Relaxed structures from a DFT study of an O vacancy near the interface of amorphous Al2O3 on β-Ga2O3(-201)

They can include metastable forms and reference structures, such as a clean host or a free molecule. Learned potentials proposed many of the starting structures, and made any amorphous part.

A periodic cell (Al96Ga120O323, charge +1, net moment 1 μB), relaxed in HSE06:
539
Lattice="10.9108 10.5813 0 -10.2616 10.5813 0 0 0 25.3893" pbc="T T T"
Al 0.486 9.948 0.02
Al 0.785 20.522 0.024
Ga -4.604 8.704 0.11
Ga 5.978 8.677 0.106
Ga 3.679 6.65 0.2
Ga -0.367 12.917 0.155
Ga 4.009 17.26 0.21
Ga -0.715 2.256 0.351
Ga 1.678 4.24 0.422
Ga 8.155 10.731 0.408
Ga -2.391 10.75 0.459
Ga 2.041 14.823 0.482
O 3.376 4.843 0.808
O 5.455 6.932 0.758
O -5.13 6.963 0.775
O 3.724 15.447 0.818
O -2.964 9.097 1.023
O 7.613 9.078 1.019
O 0.982 2.677 1.075
O 0.401 5.528 1.064
O 4.782 9.944 1.1
O -5.824 9.962 1.111
O 1.279 13.263 1.112
O -3.964 14.586 1.127
O 0.739 16.107 1.064
O -2.19 6.148 1.169
O 9.917 11.05 1.172
O -0.639 11.096 1.184
O -6.385 12.496 1.247
O 4.21 12.479 1.227
O 6.53 14.602 1.162
O -1.859 16.654 1.172
O 2.622 7.675 1.287
O -0.08 8.51 1.317
O -8.741 10.431 1.324
O 1.885 10.406 1.279
O -3.622 12.019 1.255
O 6.975 12.013 1.266
O 2.947 18.279 1.301
O 0.225 19.076 1.326
O -1.774 3.393 1.411
O -1.264 13.829 1.621
Ga -4.134 5.907 2.019
Ga -3.805 16.475 2.003
Ga -5.975 14.339 2.105
Ga 4.678 14.361 2.097
Ga 1.048 7.173 2.239
Ga -1.897 8.037 2.19
Ga -7.366 9.284 2.175
Ga 3.242 9.255 2.15
Ga 2.467 12.146 2.184
Ga -8.197 12.187 2.231
Ga -1.564 18.672 2.212
Ga 1.383 17.788 2.263
Ga -5.196 11.366 2.42
Ga 5.414 11.37 2.411
Ga -1.214 4.956 2.475
Ga -3.06 13.497 2.489
Ga 7.594 13.493 2.477
Ga -0.893 15.643 2.546
Ga 0.293 10.061 2.612
Ga 0.59 20.709 2.628
O 4.936 5.307 3.087
O -3.467 7.383 3.146
O 7.126 7.375 3.126
Ga -0.306 12.918 3.054
O 3.078 13.8 3.127
O 5.264 15.911 3.123
O 2.738 3.215 3.167
O -0.685 6.729 3.259
O -6.947 10.974 3.304
O 3.657 10.957 3.293
O -4.791 13.124 3.334
O 5.825 13.112 3.332
O -0.37 17.357 3.286
O -2.923 4.651 3.359
O 2.083 6.026 3.426
O -6.291 8.196 3.427
O 4.308 8.174 3.409
O 1.515 8.828 3.413
O -1.318 9.473 3.439
O 0.952 11.681 3.381
O -2.605 15.231 3.366
O 2.397 16.604 3.441
O 1.811 19.425 3.419
O 0.619 1.095 3.482
O 9.26 9.488 3.458
O -4.107 10.275 3.519
O 6.466 10.254 3.512
O -0.072 3.94 3.568
O -1.975 12.387 3.622
O 8.647 12.365 3.603
O 0.245 14.577 3.601
Ga 3.793 6.49 3.954
Ga 5.998 8.536 4.018
Ga -4.592 8.558 4.019
Ga 4.105 17.087 3.962
Ga 1.644 4.367 4.08
Ga 1.982 14.916 4.089
Ga -0.582 2.279 4.157
Ga -2.432 10.712 4.174
Ga 8.116 10.709 4.171
Ga -0.823 6.884 5.136
Ga -3.02 4.774 5.211
Ga -7.068 11.107 5.164
Ga 3.531 11.105 5.154
Ga -4.887 13.227 5.204
Ga 5.711 13.233 5.197
Ga -2.676 15.326 5.226
Ga -0.495 17.48 5.169
Ga 1.394 8.953 5.256
Ga 1.71 19.548 5.262
O -1.315 5.211 5.723
O 0.861 7.279 5.735
O 3.079 9.436 5.745
O -5.364 11.539 5.716
O 5.228 11.543 5.711
O 7.405 13.669 5.748
O -0.974 15.789 5.731
O 1.191 17.868 5.75
O -7.512 9.436 5.752
O -3.18 13.643 5.755
O 1.5 4.491 5.94
O 3.685 6.601 5.857
O -4.715 8.714 5.903
O 5.874 8.701 5.896
O 4.557 14.425 5.945
O 1.829 15.074 5.95
O 4.001 17.191 5.871
O -0.711 2.397 6.003
O -4.167 5.965 5.957
O -1.968 8.059 5.951
O 0.216 10.176 5.984
O -2.57 10.847 6.012
O 8.014 10.848 6.006
O -8.196 12.3 5.975
O 2.387 12.299 5.96
O -6.031 14.422 5.952
O -3.827 16.527 5.96
O -1.647 18.647 5.965
O 0.536 20.755 5.996
Ga 4.862 5.384 6.947
Ga -6.482 8.357 6.95
Ga 4.111 8.352 6.939
Ga 0.505 1.145 6.997
Ga 2.679 3.258 6.983
Ga -0.297 4.151 6.997
Ga 1.906 6.233 6.962
Ga -3.526 7.492 6.966
Ga 7.059 7.49 6.967
Ga -1.348 9.588 6.986
Ga 9.235 9.604 7.004
Ga -4.341 10.468 6.977
Ga 6.263 10.491 6.983
Ga 0.869 11.687 7.002
Ga 8.432 12.621 7.025
Ga 3.016 13.838 6.974
Ga 0.055 14.795 7.034
Ga 5.187 15.969 6.952
Ga 2.252 16.832 6.965
Ga -2.228 12.594 7.073
O 2.534 7.785 7.941
O 0.917 2.912 8.001
O -1.859 3.588 8.009
O 3.112 5.03 7.99
O 0.349 5.674 7.997
O -5.304 7.133 7.981
O 5.286 7.126 7.977
O -3.121 9.236 7.994
O 7.461 9.236 7.998
O -5.877 9.897 7.978
O 4.722 9.896 7.968
O -0.938 11.396 7.985
O 9.64 11.371 8.013
O -3.751 12.017 8.028
O 6.866 12.04 8.001
O 1.221 13.485 7.975
O -1.529 14.159 7.964
O 3.436 15.611 7.993
O 0.69 16.28 8.022
O 2.858 18.377 7.959
O -2.493 6.429 8.218
O -0.303 8.531 8.217
O 1.889 10.634 8.223
O -8.716 10.651 8.221
O -6.543 12.774 8.212
O 4.05 12.771 8.206
O -4.356 14.893 8.209
O 6.223 14.905 8.214
O -2.159 17.002 8.214
O 0.017 19.117 8.226
Ga -3.008 4.772 8.812
Ga -0.804 6.858 8.798
Ga 1.395 8.952 8.783
Ga -7.023 11.091 8.772
Ga 3.583 11.086 8.774
Ga -4.878 13.239 8.812
Ga 5.728 13.237 8.797
Ga -2.682 15.349 8.811
Ga -0.483 17.456 8.815
Ga 1.713 19.552 8.784
Ga 0.797 3.045 9.865
Ga 2.988 5.153 9.865
Ga -5.407 7.255 9.852
Ga 5.181 7.253 9.85
Ga -3.231 9.365 9.862
Ga 7.355 9.365 9.865
Ga -1.055 11.494 9.869
Ga 9.528 11.493 9.874
Ga 1.121 13.624 9.863
Ga 3.313 15.735 9.868
O 0.316 1.357 10.406
O 2.5 3.469 10.403
O 4.684 5.583 10.426
O -3.715 7.685 10.419
O 6.873 7.682 10.417
O -1.535 9.808 10.4
O 9.047 9.807 10.415
O 0.647 11.932 10.391
O 2.824 14.047 10.392
O 5.006 16.168 10.43
O -0.363 4.238 10.637
O -6.571 8.438 10.627
O 4.016 8.437 10.623
O 1.268 9.086 10.635
O -4.39 10.57 10.622
O 6.193 10.571 10.618
O -7.131 11.218 10.629
O 3.458 11.215 10.627
O -2.216 12.695 10.629
O 8.369 12.693 10.64
O -0.041 14.82 10.628
O 1.589 19.67 10.639
O -3.107 4.894 10.675
O 1.837 6.339 10.669
O -0.908 6.992 10.66
O -4.963 13.354 10.666
O 5.624 13.352 10.657
O -2.781 15.473 10.673
O 2.161 16.919 10.675
O -0.586 17.574 10.672
Ga -5.939 9.985 11.631
Ga 4.649 9.984 11.631
Ga -8.904 10.863 11.635
Ga 1.686 10.861 11.631
Ga -1.915 3.659 11.661
Ga 0.263 5.767 11.688
Ga -2.692 6.634 11.716
Ga 2.463 7.872 11.669
Ga -0.495 8.737 11.668
Ga -3.775 12.109 11.652
Ga 6.81 12.111 11.651
Ga -6.727 12.995 11.674
Ga 3.863 12.994 11.667
Ga -1.591 14.24 11.663
Ga -4.56 15.114 11.718
Ga 6.027 15.115 11.716
Ga 0.589 16.348 11.691
Ga -2.368 17.217 11.72
Ga 2.786 18.456 11.669
Ga -0.172 19.321 11.678
O 0.119 10.296 12.614
O -8.278 12.398 12.633
O 2.308 12.398 12.625
O 0.442 20.878 12.623
O -4.263 6.076 12.699
O -2.061 8.186 12.653
O -7.709 9.614 12.671
O 2.88 9.613 12.669
O -5.527 11.757 12.719
O 5.059 11.757 12.717
O -3.327 13.882 12.738
O 7.255 13.884 12.739
O -6.135 14.548 12.661
O 4.448 14.548 12.655
O -3.938 16.655 12.699
O -1.738 18.765 12.662
O -0.871 2.584 12.836
O -1.464 5.423 12.773
O 0.687 7.542 12.787
O -4.9 8.916 12.838
O 5.687 8.914 12.836
O -2.735 11.031 12.837
O 7.847 11.032 12.841
O -0.542 13.161 12.828
O -1.139 15.999 12.774
O 1.009 18.122 12.791
O 1.301 4.682 12.855
O 1.625 15.26 12.855
O 3.469 6.847 12.953
O 3.791 17.429 12.956
Ga 0.821 3.006 13.394
Ga -3.218 9.358 13.417
Ga 7.367 9.359 13.42
Ga -1.04 11.486 13.352
Ga 9.543 11.489 13.354
Ga 1.148 13.584 13.394
Ga 2.966 5.155 13.46
Ga -5.423 7.276 13.468
Ga 5.164 7.276 13.469
Ga 3.291 15.735 13.46
Al -7.792 9.733 14.441
Al 2.796 9.733 14.439
Al -5.59 11.79 14.524
Al 4.996 11.791 14.523
Al -3.37 13.96 14.539
Al 7.214 13.962 14.538
Al -1.442 5.495 14.598
Al 0.563 7.645 14.603
Al -1.116 16.075 14.599
Al 0.887 18.226 14.606
O -6.135 10.152 14.941
O 4.452 10.152 14.94
O -3.962 12.339 14.998
O 6.624 12.34 15
O -2.038 3.876 15.073
O 0.192 5.977 15.114
O -8.965 10.826 15.145
O 1.623 10.825 15.143
O -1.71 14.455 15.072
O 0.518 16.557 15.117
O 0.739 2.909 15.219
O 2.164 8.239 15.159
O -1.172 11.562 15.187
O 9.412 11.563 15.188
O 1.064 13.487 15.219
O -4.589 15.109 15.212
O 5.995 15.11 15.212
O 2.488 18.82 15.161
O 2.881 5.043 15.266
O -2.567 6.677 15.316
O -5.239 7.374 15.31
O 5.349 7.374 15.312
O -3.316 9.492 15.256
O 7.269 9.492 15.259
O 3.205 15.622 15.266
O -2.24 17.256 15.318
O -0.599 8.758 15.401
O -6.732 12.888 15.361
O 3.854 12.888 15.361
O -0.274 19.338 15.404
Al -4.146 6.069 15.917
Al -3.819 16.65 15.918
Al -8.405 12.292 16.007
Al 2.183 12.291 16.007
Al -2.952 11.256 16.114
Al 7.636 11.257 16.116
Al -6.199 14.478 16.104
Al 4.388 14.478 16.105
Al -0.94 2.732 16.211
Al -5.018 9.053 16.164
Al 5.57 9.054 16.166
Al -0.085 10.356 16.173
Al 10.502 10.358 16.174
Al -0.615 13.312 16.211
Al 1.366 5.159 16.447
Al -2.127 8.295 16.425
Al 8.462 8.296 16.43
Al 1.693 15.742 16.45
Al 2.34 8.314 16.962
Al 2.662 18.897 16.965
O 0.11 1.374 17.122
O -4.619 10.707 17.056
O 5.969 10.706 17.059
O 0.436 11.953 17.123
O -2.286 12.843 17.059
O 8.299 12.842 17.061
O -0.097 4.173 17.181
O -1.866 10.209 17.238
O 8.72 10.208 17.239
O 0.229 14.753 17.185
O 1.503 6.788 17.343
O -3.834 8.081 17.338
O 6.756 8.079 17.339
O -6.637 9.045 17.254
O 3.951 9.046 17.255
O 1.828 17.37 17.35
O 2.66 4.186 17.431
O -3.659 5.252 17.392
O 2.986 14.769 17.435
O -3.332 15.829 17.392
O 1.039 9.457 17.45
O -7.658 11.613 17.542
O 2.931 11.611 17.543
O 1.364 20.042 17.453
O -1.28 7.195 17.705
O -5.166 14.101 17.669
O 5.421 14.102 17.669
O -0.952 17.773 17.71
Al -6.171 10.716 17.904
Al 4.419 10.717 17.91
Al -3.288 13.985 18.079
Al 7.3 13.987 18.081
Al -9.183 11.01 18.28
Al 1.407 11.004 18.277
Al -2.384 5.948 18.36
Al -2.057 16.527 18.359
Al 3.814 4.118 18.727
Al 0.323 7.417 18.681
Al 4.142 14.701 18.729
Al 0.651 17.998 18.693
Al -2.476 11.114 18.815
Al 8.113 11.118 18.818
Al -0.374 4.107 18.91
Al -0.049 14.687 18.913
O -2.125 4.259 18.972
O -1.8 14.838 18.978
Al -3.963 8.267 19.109
Al 6.632 8.27 19.109
O -3.64 12.493 19.159
O 6.948 12.498 19.164
O 0.108 5.747 19.552
O 2.108 7.909 19.621
O 0.431 16.323 19.566
O 2.427 18.485 19.63
O 4.169 5.563 19.666
O -3.111 6.804 19.723
O -5.667 8.335 19.711
O 4.928 8.34 19.709
O -3.044 9.627 19.704
O 7.545 9.63 19.708
O -5.901 11.018 19.655
O 4.69 11.024 19.661
O 4.493 16.141 19.677
O -2.783 17.383 19.722
O 0.448 2.874 19.858
O -0.281 8.582 19.917
O 1.477 10.758 19.949
O -1.138 11.263 19.903
O 9.455 11.264 19.898
O 0.773 13.457 19.866
O 0.042 19.165 19.922
O -9.104 10.76 19.951
O -6.787 13.517 19.995
O 3.806 13.522 20
Al 3.611 7.179 20.112
Al 3.93 17.756 20.123
Al -5.056 12.638 20.261
Al 5.539 12.646 20.276
Al 1.926 3.066 20.81
Al 1.234 9.101 20.831
Al -6.18 9.709 20.786
Al 4.416 9.711 20.788
Al 2.257 13.651 20.813
Al 1.555 19.693 20.835
Al -0.069 1.276 20.899
Al -1.532 9.593 20.851
Al 9.059 9.603 20.86
Al 0.258 11.854 20.89
O -4.471 14.291 20.963
O 6.127 14.297 20.979
Al 5.021 5.296 21.335
Al 0.314 5.819 21.298
Al 5.345 15.875 21.35
Al 0.643 16.392 21.311
Al -2.607 6.493 21.396
Al -2.28 17.07 21.392
O 1.651 4.656 21.66
O 1.976 15.228 21.685
O -1.354 5.236 21.837
O -6.499 6.858 21.807
O 4.094 6.865 21.796
O -7.678 9.424 21.762
O 2.914 9.427 21.756
O 1.56 1.826 21.95
O -1.936 8.026 21.918
O 0.01 10.237 21.914
O 1.894 12.407 21.948
O -1.032 15.804 21.863
O -1.611 18.6 21.917
O 0.338 20.82 21.918
O 0.903 7.314 21.998
O -4.867 12.042 21.959
O 5.731 12.05 21.973
O 1.223 17.887 22.008
O -4.184 6.237 22.082
O 6.405 6.228 22.075
O -5.058 9.313 22.08
O 5.534 9.318 22.087
O -1.099 2.206 22.245
O -2.452 10.517 22.341
O 8.147 10.525 22.331
O -0.78 12.782 22.251
Al -4.118 10.639 22.747
Al 6.487 10.644 22.742
Al -4.694 13.701 22.737
O 4.271 4.408 22.755
Al -5.107 7.644 22.821
Al 5.485 7.639 22.814
Al 5.931 13.71 22.76
O 4.601 14.977 22.774
Al -1.701 3.736 22.902
Al -1.419 14.3 22.885
Al 2.631 4.757 23.156
Al -0.998 11.198 23.187
Al 9.591 11.22 23.21
Al 2.964 15.332 23.18
O -3.398 3.696 23.494
Al -7.491 9.403 23.549
Al 3.114 9.401 23.541
O -3.109 14.247 23.472
Al 1.721 1.718 23.669
Al 0.976 7.373 23.726
Al -1.96 8.319 23.66
Al 2.087 12.297 23.658
Al 1.303 17.945 23.734
Al -1.634 18.877 23.658
O -3.667 7.985 23.981
O 6.921 7.962 23.98
O 2.041 3.409 24.139
O -7.234 11.104 24.104
O 3.389 11.107 24.091
O 2.191 6.13 24.211
O -0.723 7.063 24.244
O -6.326 8.155 24.186
O 4.27 8.15 24.183
O 1.532 8.954 24.249
O 2.356 13.986 24.174
O 2.517 16.709 24.222
O -0.4 17.604 24.237
O 0.572 11.628 24.341
O 1.848 19.523 24.269
O 0.23 1.024 24.36
O -0.846 4.163 24.412
O -1.154 9.747 24.413
O 9.419 9.72 24.404
O -5.05 12.99 24.389
O 5.598 12.991 24.408
O -4.425 10.5 24.495
O 6.206 10.491 24.499
O -0.591 14.671 24.469
O -2.02 12.27 24.694
O 8.582 12.255 24.686
Al -5.804 11.539 25.147
Al 4.827 11.54 25.137
Al -3.508 13.421 25.112
Al 7.143 13.463 25.144
Al -1.005 5.674 25.294
Al -0.659 16.241 25.311
